Relaxed surfaces of CaPd4Si2 (P42/mnm)

Miller indices refer to the conventional cell with roughly a = 7.8 Å, c = 3.8 Å. A slab's termination, or an adsorbate's site, needn't be the most stable one. Unless it was free, the lattice is the bulk crystal's, which may come from another functional.

A (100) slab (8 Ca, 32 Pd and 16 Si atoms), relaxed in r2SCAN:
56
Lattice="7.4556 0 0 0 7.8305 0 0 0 30.6809" pbc="T T F"
Ca 0 0.074 7.69
Pd 1.766 5.123 8.331
Pd 5.69 5.123 8.331
Pd 0 3.101 8.838
Pd 3.728 3.296 8.968
Si 1.911 1.773 9.332
Si 5.544 1.773 9.332
Si 3.728 5.834 9.442
Si 0 5.735 9.675
Pd 1.886 7.303 10.017
Pd 5.569 7.303 10.017
Pd 0 1.365 10.924
Pd 3.728 1.379 10.921
Ca 1.879 3.936 11.371
Ca 5.577 3.936 11.371
Pd 3.728 6.42 11.946
Pd 0 6.434 11.983
Pd 1.87 0.565 12.855
Pd 5.586 0.565 12.855
Si 0 2.127 13.227
Si 3.728 2.119 13.253
Si 1.874 6.028 13.523
Si 5.582 6.028 13.523
Pd 0 4.503 13.948
Pd 3.728 4.499 13.94
Pd 1.858 2.54 14.768
Pd 5.597 2.54 14.768
Ca 0 0.001 15.331
Ca 3.728 7.83 15.35
Pd 1.869 5.29 15.913
Pd 5.586 5.29 15.913
Pd 0 3.332 16.741
Pd 3.728 3.327 16.733
Si 1.854 1.803 17.158
Si 5.601 1.803 17.158
Si 0 5.712 17.428
Si 3.728 5.704 17.454
Pd 1.858 7.266 17.825
Pd 5.598 7.266 17.825
Pd 0 1.411 18.734
Pd 3.728 1.397 18.698
Ca 1.849 3.895 19.31
Ca 5.606 3.895 19.31
Pd 0 6.451 19.76
Pd 3.728 6.466 19.757
Pd 1.842 0.528 20.664
Pd 5.614 0.528 20.664
Si 3.728 2.096 21.006
Si 0 1.997 21.238
Si 1.816 6.057 21.349
Si 5.639 6.057 21.349
Pd 0 4.534 21.713
Pd 3.728 4.73 21.843
Pd 1.962 2.707 22.35
Pd 5.493 2.707 22.35
Ca 3.728 7.756 22.991

A (100) slab (4 Ca, 16 Pd and 8 Si atoms), relaxed in r2SCAN with the first 12 atoms held:
28
Lattice="3.7278 0 0 0 7.8305 0 0 0 30.1003" pbc="T T F"
Pd 0 6.442 12.006
Pd 1.864 0.581 12.814
Si 0 2.119 13.221
Si 1.864 6.035 13.545
Pd 0 4.496 13.952
Pd 1.864 2.526 14.76
Ca 0 0 15.34
Pd 1.864 5.304 15.921
Pd 0 3.335 16.729
Si 1.864 1.796 17.136
Si 0 5.711 17.46
Pd 1.864 7.25 17.867
Ca 0 0.099 7.705
Pd 1.864 5.266 8.256
Pd 0 3.287 8.876
Si 1.864 1.844 9.288
Si 0 5.714 9.639
Pd 1.864 7.316 10.047
Pd 0 1.41 10.878
Ca 1.864 3.923 11.407
Pd 0 1.405 18.708
Ca 1.864 3.858 19.349
Pd 0 6.45 19.776
Pd 1.864 0.514 20.617
Si 0 1.935 21.175
Si 1.864 6.08 21.357
Pd 0 4.604 21.732
Pd 1.864 2.703 22.327

A (211) slab (10 Ca, 40 Pd and 20 Si atoms), relaxed in r2SCAN:
70
Lattice="8.6725 0 0 -3.2047 10.3262 0 0 0 26.8917" pbc="T T F"
Pd 2.554 9.592 7.641
Si 4.661 1.344 7.814
Si 0.315 1.302 7.942
Pd 4.138 7.237 8.03
Pd 2.486 2.33 8.164
Ca 5.404 4.412 8.159
Ca -0.522 9.501 8.203
Pd -0.014 3.578 8.432
Pd 2.321 5.199 8.5
Pd -0.271 6.399 8.59
Si 1.846 7.581 8.744
Pd 6.774 1.585 8.885
Si 6.261 7.347 9.046
Pd 5.18 9.611 9.081
Pd 4.185 1.477 10.167
Si 3.025 3.65 10.168
Si 7.329 3.415 10.388
Pd 2.553 9.417 10.369
Pd 0.826 4.597 10.809
Pd -1.75 5.773 10.819
Ca 1.146 1.434 10.936
Ca 3.814 6.587 10.867
Pd 0.766 7.414 10.97
Pd -1.825 8.595 11.067
Pd 5.162 3.749 11.424
Si 0.345 9.771 11.365
Si 4.679 9.544 11.56
Pd 6.734 1.391 11.693
Pd 2.632 3.648 12.625
Si 1.438 5.821 12.79
Pd 4.151 1.276 12.933
Si 5.764 5.572 12.944
Pd -0.757 6.789 13.284
Ca -0.471 3.614 13.446
Pd 5.354 7.958 13.38
Ca 2.263 8.777 13.446
Pd -0.828 9.595 13.512
Pd 8.488 0.438 13.607
Si 1.967 1.655 13.948
Pd 3.58 5.951 13.959
Si 6.293 1.406 14.101
Pd 5.099 3.58 14.267
Pd 0.997 5.837 15.199
Si -0.153 8.009 15.332
Pd 2.569 3.478 15.468
Si 4.181 7.783 15.527
Pd -2.322 8.958 15.825
Pd 3.76 10.14 15.921
Ca 3.917 0.64 16.024
Ca 6.585 5.793 15.955
Pd 0.809 1.454 16.073
Pd 6.905 2.63 16.083
Si 0.402 3.812 16.504
Pd 1.973 8.137 16.523
Si 4.706 3.577 16.724
Pd 3.546 5.75 16.725
Pd -0.654 7.943 17.811
Si -1.735 10.206 17.846
Pd 0.957 5.642 18.007
Si 2.681 9.972 18.147
Pd 8.002 0.828 18.302
Pd 5.41 2.028 18.392
Pd -0.928 3.649 18.46
Ca 2.327 2.815 18.733
Pd 5.245 4.897 18.728
Ca 5.048 8.052 18.689
Pd 0.388 10.317 18.861
Si -1.256 5.925 18.95
Si 3.07 5.883 19.078
Pd 1.972 7.962 19.251

A (201) slab (8 Ca, 32 Pd and 16 Si atoms), relaxed in r2SCAN:
56
Lattice="7.8305 0 0 0 10.8121 0 0 0 25.2699" pbc="T T F"
Pd 6.516 8.433 7.712
Ca 7.698 2.665 7.832
Pd 7.354 5.662 7.753
Si 6.175 10.751 7.976
Si 1.801 5.282 8.156
Pd 0.624 10.351 8.395
Pd 1.308 7.614 8.482
Pd 4.531 1.506 8.849
Pd 5.28 4.288 8.935
Ca 3.806 9.241 9.023
Si 5.654 6.705 9.147
Si 2.151 1.11 9.268
Pd 2.559 3.479 9.538
Pd 3.346 6.204 9.711
Pd 7.253 8.266 10.342
Pd 6.456 0.211 10.354
Si 6.014 2.624 10.456
Ca 7.77 5.19 10.653
Si 1.787 7.781 10.784
Pd 0.58 2.102 10.925
Pd 1.413 10.218 11
Pd 4.466 4.142 11.619
Pd 5.298 6.838 11.616
Ca 3.907 1.021 11.884
Si 5.708 9.252 11.869
Si 2.106 3.626 12.005
Pd 3.363 8.752 12.276
Pd 2.527 6.032 12.395
Pd 6.442 2.7 12.875
Pd 7.279 10.792 12.994
Si 6.021 5.106 13.265
Ca 7.822 7.711 13.386
Si 1.793 10.292 13.401
Pd 1.383 1.894 13.654
Pd 0.55 4.59 13.651
Pd 4.495 6.63 14.345
Pd 5.329 9.326 14.27
Si 5.703 0.951 14.486
Ca 3.855 3.542 14.617
Si 2.099 6.108 14.814
Pd 3.338 0.466 14.928
Pd 2.541 8.521 14.916
Pd 7.261 2.528 15.559
Pd 6.474 5.253 15.732
Si 6.066 7.622 16.001
Si 1.739 2.027 16.123
Ca 7.722 10.303 16.246
Pd 1.365 4.444 16.335
Pd 0.616 7.226 16.421
Pd 5.224 1.118 16.788
Pd 4.54 9.193 16.875
Si 5.716 3.45 17.114
Si 2.26 8.793 17.294
Ca 3.782 6.066 17.438
Pd 3.439 3.07 17.516
Pd 2.601 0.299 17.558

A (221) slab (10 Ca, 40 Pd and 20 Si atoms), relaxed in r2SCAN with the first 21 atoms held:
70
Lattice="10.8121 0 0 5.141 9.5116 0 0 0 25.9493" pbc="T T F"
Pd 9.106 3.828 11.303
Pd 7.697 6.191 11.303
Si 6.707 3.999 11.772
Ca 10.812 6.446 11.955
Si 14.918 8.894 12.139
Pd 13.927 6.702 12.608
Pd 12.518 9.065 12.608
Pd 4.665 0.224 13.06
Ca 1.55 0.924 13.066
Pd 9.247 1.625 13.073
Si 10.827 3.499 13.066
Pd 2.415 3.998 13.06
Pd 5.827 7.363 13.073
Si 8.226 7.862 13.066
Pd 6.536 2.295 13.525
Pd 5.127 4.658 13.525
Si 4.136 2.466 13.994
Ca 8.242 4.914 14.178
Si 12.347 7.362 14.361
Pd 11.356 5.169 14.83
Pd 9.947 7.533 14.83
Ca 0.138 0.082 7.532
Si 4.005 2.388 7.774
Pd 3.15 0.248 8.322
Pd 1.716 2.653 8.322
Ca 6.719 4.006 8.521
Pd 5.839 1.009 8.634
Pd 3.664 4.657 8.634
Si 8.253 1.431 8.69
Pd 9.77 3.255 8.661
Si 5.183 6.58 8.69
Pd 7.509 7.048 8.661
Pd 11.673 5.309 9.167
Pd 10.221 7.745 9.167
Si 9.271 5.527 9.422
Ca 13.277 7.916 9.54
Si 1.55 0.924 9.952
Pd 9.953 1.082 10.397
Pd 5.684 8.242 10.397
Si 13.386 5.043 10.829
Si 10.802 9.378 10.829
Pd 7.223 1.753 10.895
Ca 4.138 2.467 10.877
Pd 11.818 3.125 10.905
Pd 4.977 5.521 10.895
Pd 8.369 8.911 10.905
Pd 6.703 0.085 15.206
Pd 10.702 2.427 15.237
Pd 3.262 5.857 15.206
Pd 7.223 8.261 15.237
Si 8.251 1.983 15.3
Si 5.667 6.316 15.3
Ca 14.96 8.919 15.283
Pd 3.964 0.759 15.732
Pd 2.553 3.126 15.732
Si 1.66 0.99 16.392
Ca 5.699 3.398 16.681
Si 9.764 5.822 16.682
Pd 8.783 3.601 16.957
Pd 7.344 6.014 16.957
Si 5.651 0.328 17.359
Si 2.975 4.816 17.359
Pd 8.03 0.811 17.484
Pd 11.481 4.303 17.457
Pd 4.532 6.679 17.484
Pd 9.245 8.054 17.457
Ca 12.294 7.33 17.666
Pd 10.674 1.568 17.799
Pd 6.455 8.645 17.799
Si 14.983 8.933 18.346

A (110) slab (8 Ca, 32 Pd and 16 Si atoms), relaxed in r2SCAN:
56
Lattice="7.4556 0 0 0 11.0739 0 0 0 26.5515" pbc="T T F"
Si 0.007 0.586 7.672
Si 3.735 10.484 7.672
Pd 2.282 1.276 8.226
Pd 5.188 1.276 8.226
Pd 1.46 9.793 8.226
Pd 6.01 9.793 8.226
Pd 0.007 2.586 9.073
Pd 3.735 8.483 9.073
Pd 3.735 3.339 9.184
Pd 0.007 7.73 9.184
Si 1.918 2.549 10.446
Si 5.551 2.549 10.446
Ca 1.871 5.535 10.373
Ca 5.599 5.535 10.373
Si 1.824 8.52 10.446
Si 5.646 8.52 10.446
Ca 0.007 11.072 10.562
Ca 3.735 11.072 10.562
Pd 0.007 3.424 11.742
Pd 3.735 7.646 11.742
Pd 3.735 3.377 11.902
Pd 0.007 7.693 11.902
Pd 1.832 1.4 12.654
Pd 5.637 1.4 12.654
Pd 1.91 9.669 12.654
Pd 5.56 9.669 12.654
Si 0.007 5.539 12.987
Si 3.735 5.53 12.987
Si 3.735 0.002 13.511
Si 0.007 11.067 13.511
Pd 1.832 4.132 13.844
Pd 5.637 4.132 13.844
Pd 1.91 6.937 13.844
Pd 5.56 6.937 13.844
Pd 3.735 2.156 14.596
Pd 0.007 8.914 14.596
Pd 0.007 2.109 14.756
Pd 3.735 8.961 14.756
Ca 0.007 5.535 15.936
Ca 3.735 5.535 15.936
Si 1.918 2.983 16.052
Si 5.551 2.983 16.052
Si 1.824 8.086 16.052
Si 5.646 8.086 16.052
Ca 1.871 11.072 16.125
Ca 5.599 11.072 16.125
Pd 3.735 2.193 17.314
Pd 0.007 8.876 17.314
Pd 0.007 2.946 17.425
Pd 3.735 8.123 17.425
Pd 2.282 4.256 18.272
Pd 5.188 4.256 18.272
Pd 1.46 6.813 18.272
Pd 6.01 6.813 18.272
Si 0.007 4.947 18.826
Si 3.735 6.123 18.826

A (311) slab (12 Ca, 48 Pd and 24 Si atoms), relaxed in r2SCAN with the first 31 atoms held:
84
Lattice="8.6725 0 0 3.8655 12.7779 0 0 0 27.5691" pbc="T T F"
Pd 2.54 5.862 11.635
Ca 6.599 8.24 11.722
Pd 10.659 10.618 11.809
Pd 6.876 5.165 12.534
Pd 3.517 8.356 12.547
Si 9.022 6.419 12.583
Si 3.045 0.14 12.668
Pd 9.456 4.008 12.66
Pd 6.948 2.353 12.846
Ca 3.865 3.181 12.753
Si 4.686 6.221 12.838
Si 11.247 12.72 12.924
Pd 0.855 1.197 12.972
Pd 8.079 10.784 12.96
Pd 9.61 8.521 13.698
Ca 4.997 10.9 13.785
Pd 5.191 0.5 13.871
Pd 5.274 7.824 14.597
Si 7.42 9.079 14.645
Pd 10.587 11.016 14.609
Si 1.443 2.8 14.731
Pd 7.853 6.668 14.723
Ca 2.263 5.841 14.816
Pd 5.345 5.013 14.909
Si 3.083 8.881 14.901
Pd 2.611 0.665 15.023
Si 5.779 2.602 14.986
Pd 7.925 3.857 15.035
Ca 8.202 0.781 15.847
Pd 8.008 11.181 15.76
Pd 3.588 3.16 15.934
Ca 1.345 2.899 7.708
Pd 5.75 0.481 7.782
Si 3.505 0.946 8.466
Ca 10.88 10.594 8.455
Pd 5.228 12.632 8.465
Pd 6.694 2.937 8.561
Pd 7.803 11.366 8.628
Si 7.915 0.9 8.69
Si 10.119 7.521 8.656
Pd 2.528 5.438 8.883
Si 5.736 7.478 8.858
Pd 7.923 8.529 8.873
Pd 5.443 9.823 8.872
Pd 4.105 3.114 9.489
Ca 8.153 5.544 9.622
Pd 3.556 7.983 9.728
Pd 5.116 5.69 10.37
Pd 8.523 2.531 10.501
Si 1.969 3.774 10.507
Pd 2.383 1.331 10.633
Si 8.514 10.243 10.591
Ca 5.471 0.507 10.68
Si 6.258 3.575 10.783
Si 4.124 10.082 10.826
Pd 12.395 12.487 10.758
Pd 9.67 8.128 10.961
Pd 6.289 11.311 10.981
Pd 5.142 0.88 16.591
Pd 3.706 10.492 16.581
Si 5.87 11.713 16.736
Si 8.537 5.424 16.766
Pd 6.274 9.311 16.797
Pd 3.77 7.687 16.937
Ca 9.328 8.494 16.884
Si 10.156 11.537 16.988
Si 4.185 5.255 17.123
Pd 6.291 6.496 17.054
Pd 9.662 3.313 17.199
Pd 2.555 1.03 17.821
Pd 2.026 5.902 18.002
Ca 6.612 3.548 18.088
Pd 6.861 0.48 18.693
Si 9.038 1.546 18.713
Pd 3.527 3.528 18.654
Pd 4.543 11.985 18.692
Si 4.657 1.47 18.864
Si 6.857 8.05 18.864
Pd 10.874 10.397 18.936
Pd 8.166 6.057 18.971
Si 2.676 8.03 19.072
Pd 4.785 9.193 19.056
Ca 7.769 11.168 19.119
Pd 9.059 8.51 19.74

A (111) slab (16 Ca, 64 Pd and 32 Si atoms), relaxed in r2SCAN:
112
Lattice="8.6725 0 0 -3.2047 17.0464 0 0 0 27.3891" pbc="T T F"
Ca 8.559 0.111 7.606
Pd 3.978 9.281 8.044
Pd 5.746 11.393 8.046
Pd 5.634 0.754 8.069
Pd 7.38 2.876 8.065
Pd 2.98 1.89 8.403
Pd 5.769 5.243 8.398
Pd 1.393 10.407 8.412
Pd 4.167 13.755 8.417
Si 5.088 2.985 8.86
Ca 2.716 4.97 8.924
Si 3.489 11.483 8.904
Ca 1.1 13.449 8.95
Si 0.835 2.648 9.075
Si 4.661 7.248 9.067
Si -0.791 11.119 9.061
Si 3.033 15.736 9.067
Si 0.253 6.997 9.287
Si -1.303 15.456 9.288
Pd -0.29 4.748 9.806
Pd 2.365 7.942 9.796
Pd -1.913 13.225 9.789
Pd 0.773 16.47 9.8
Pd 1.455 0.583 10.291
Pd 6.757 6.982 10.312
Pd -0.147 9.12 10.316
Pd 5.161 15.511 10.295
Ca 7.028 1.371 10.616
Ca 5.459 9.856 10.554
Pd 3.998 2.094 10.947
Pd 5.753 4.214 10.946
Pd 2.389 10.619 10.968
Pd 4.143 12.73 10.969
Pd 1.385 3.197 11.388
Pd 4.18 6.575 11.383
Pd -0.222 11.723 11.384
Pd 2.584 15.096 11.387
Si 3.559 4.243 12.007
Si 1.949 12.77 12.012
Si 4.628 0.047 12.133
Si 7.882 3.967 12.139
Si 3.037 8.571 12.134
Si 6.274 12.479 12.131
Ca 1.151 6.247 12.185
Ca -0.459 14.762 12.193
Si -1.31 8.276 12.283
Si -2.903 16.801 12.273
Pd 2.445 0.821 12.936
Pd 6.723 5.974 12.934
Pd 0.839 9.329 12.935
Pd 5.119 14.494 12.938
Pd -0.128 1.897 13.385
Pd 5.185 8.299 13.385
Pd -1.729 10.416 13.386
Pd 3.583 16.822 13.385
Ca 5.465 2.663 13.696
Ca 3.869 11.177 13.693
Pd 2.389 3.424 14.004
Pd 4.148 5.541 14.004
Pd 0.789 11.943 14.004
Pd 2.546 14.064 14.004
Pd -0.178 4.511 14.454
Pd 2.611 7.866 14.455
Pd -1.784 13.019 14.453
Pd 1.009 16.392 14.451
Si 1.971 5.564 15.106
Si 0.359 14.085 15.116
Ca -0.49 7.593 15.204
Si 1.452 9.873 15.25
Ca -2.084 16.124 15.196
Si 3.059 1.361 15.258
Si 6.296 5.269 15.255
Si 4.706 13.793 15.256
Si 7.384 1.07 15.378
Si 5.774 9.597 15.382
Pd 0.883 2.116 16.005
Pd 5.153 7.265 16.007
Pd -0.724 10.643 16.001
Pd 3.545 15.79 16.002
Pd 5.19 1.11 16.42
Pd 6.944 3.221 16.421
Pd 3.58 9.626 16.443
Pd 5.335 11.746 16.442
Ca 3.875 3.984 16.835
Ca 2.305 12.469 16.773
Pd 0.808 4.72 17.073
Pd 2.576 6.858 17.077
Pd -0.794 13.257 17.098
Pd 0.967 15.375 17.094
Pd 2.574 0.614 17.6
Pd 6.968 5.898 17.593
Pd 0.951 9.092 17.583
Pd 5.355 14.416 17.589
Si 0.408 6.843 18.102
Si -1.241 15.43 18.101
Si 1.451 2.721 18.328
Si 4.673 6.592 18.322
Si -0.175 11.192 18.314
Si 3.096 15.15 18.322
Ca 8.233 0.391 18.439
Si 5.844 2.357 18.485
Ca 6.618 8.87 18.465
Si 4.245 10.855 18.529
Pd 5.167 0.085 18.972
Pd 7.94 3.433 18.978
Pd 3.564 8.597 18.991
Pd 6.353 11.95 18.986
Pd 3.588 2.447 19.343
Pd 5.355 4.559 19.345
Pd 1.953 10.964 19.324
Pd 3.699 13.086 19.32
Ca 0.774 13.729 19.783

A (221) slab (20 Ca, 80 Pd and 40 Si atoms), relaxed in r2SCAN:
140
Lattice="10.8121 0 0 0.53 19.0233 0 0 0 26.133" pbc="T T F"
Ca 0.683 18.921 7.524
Si 9.722 7.084 7.783
Si 4.555 16.635 7.806
Pd 7.445 6.803 8.342
Pd 8.903 9.232 8.349
Pd 2.263 16.362 8.336
Pd 3.69 18.772 8.328
Ca 1.57 5.45 8.508
Ca 7.286 15.057 8.494
Pd 2.372 2.453 8.64
Pd 9.351 4.821 8.624
Pd 10.312 15.767 8.641
Pd 6.385 18.03 8.638
Si 10.851 2.903 8.688
Pd 4.65 6.214 8.676
Pd 0.73 8.459 8.656
Pd 8.094 11.978 8.676
Pd 4.229 14.371 8.669
Si 8.799 17.606 8.683
Si 3.083 7.968 8.827
Si 5.803 12.531 8.816
Pd 5.077 1.764 9.148
Pd 6.544 4.188 9.148
Pd 10.784 11.268 9.143
Pd 1.407 13.71 9.141
Si 4.128 3.981 9.4
Ca 3.053 11.079 9.391
Si 9.811 13.496 9.397
Ca 8.119 1.6 9.48
Si 7.096 8.664 9.738
Si 2.1 18.088 9.957
Pd 0.565 1.262 10.387
Pd 4.796 8.423 10.405
Pd 6.215 10.803 10.4
Pd 10.503 17.925 10.384
Si 5.66 0.132 10.818
Si 8.237 4.488 10.806
Si 0.493 9.647 10.801
Si 3.102 13.983 10.81
Pd 3.242 0.593 10.919
Pd 10.646 3.991 10.901
Pd 6.68 6.415 10.907
Ca 9.767 7.061 10.871
Pd 8.875 10.096 10.912
Pd 1.553 15.889 10.925
Ca 4.696 16.549 10.928
Pd 7.768 17.262 10.898
Pd 2.027 7.727 10.982
Pd 5.528 13.556 10.977
Pd 2.566 3.314 11.274
Pd 3.955 5.676 11.308
Pd 8.249 12.837 11.31
Pd 9.662 15.183 11.276
Si 1.575 5.476 11.804
Si 7.294 15.021 11.802
Ca 5.63 3.09 11.905
Ca 0.509 12.592 11.897
Si 9.74 0.629 12.058
Si 4.591 10.168 12.074
Pd 8.735 2.797 12.509
Pd 2.22 10.01 12.501
Pd 7.357 0.461 12.566
Pd 3.623 12.336 12.558
Pd 10.366 9.242 13.047
Si 3.084 1.676 13.062
Pd 0.632 2.159 13.06
Pd 8.115 5.506 13.05
Si 5.669 6.008 13.062
Pd 4.077 7.933 13.085
Ca 7.221 8.587 13.066
Si 8.774 11.167 13.071
Pd 6.328 11.669 13.083
Pd 2.998 15.016 13.073
Si 0.546 15.499 13.071
Pd 9.752 17.416 13.059
Ca 2.08 18.099 13.066
Pd 5.221 18.782 13.074
Pd 10.82 4.839 13.575
Pd 1.41 7.164 13.632
Pd 5.707 14.378 13.624
Pd 7.085 16.713 13.567
Si 9.852 7.006 14.059
Si 4.702 16.546 14.075
Ca 3.122 4.582 14.236
Ca 8.813 14.084 14.228
Si 7.148 2.153 14.331
Si 2.055 11.698 14.329
Pd 6.194 4.338 14.823
Pd 10.488 11.499 14.825
Pd 4.781 1.992 14.857
Pd 1.064 13.861 14.859
Ca 9.747 0.625 15.205
Pd 2.078 1.286 15.208
Pd 8.915 3.618 15.156
Pd 5.568 7.079 15.221
Pd 1.604 9.448 15.151
Pd 7.763 10.76 15.226
Pd 3.797 13.183 15.232
Pd 11.2 16.582 15.214
Pd 7.205 18.936 15.235
Si 0.528 3.191 15.323
Si 3.138 7.527 15.332
Ca 4.676 10.114 15.262
Si 6.206 12.687 15.327
Si 8.783 17.043 15.315
Pd 8.228 6.372 15.733
Pd 9.647 8.752 15.727
Pd 3.066 15.912 15.746
Pd 4.469 18.272 15.749
Si 2.06 18.11 16.176
Si 7.347 8.511 16.395
Si 4.632 3.678 16.736
Ca 0.578 6.096 16.742
Si 10.315 13.194 16.732
Ca 6.324 15.574 16.653
Pd 2.223 3.465 16.992
Pd 3.658 5.906 16.989
Pd 7.899 12.986 16.985
Pd 9.366 15.411 16.985
Si 8.64 4.643 17.317
Si 0.547 9.207 17.306
Si 3.592 14.272 17.445
Pd 4.131 1.408 17.492
Pd 10.214 2.804 17.464
Pd 6.349 5.197 17.457
Pd 2.901 8.715 17.477
Pd 9.793 10.961 17.457
Pd 5.091 12.354 17.509
Pd 1.259 14.722 17.493
Pd 8.588 18.168 17.495
Si 6.174 18.592 17.45
Ca 7.157 2.118 17.639
Ca 2.06 11.725 17.625
Pd 1.367 0.813 17.797
Pd 5.539 7.942 17.784
Pd 6.998 10.372 17.791
Pd 11.282 17.426 17.804
Si 9.887 0.54 18.327
Si 4.72 10.09 18.349
Ca 3.477 17.277 18.609
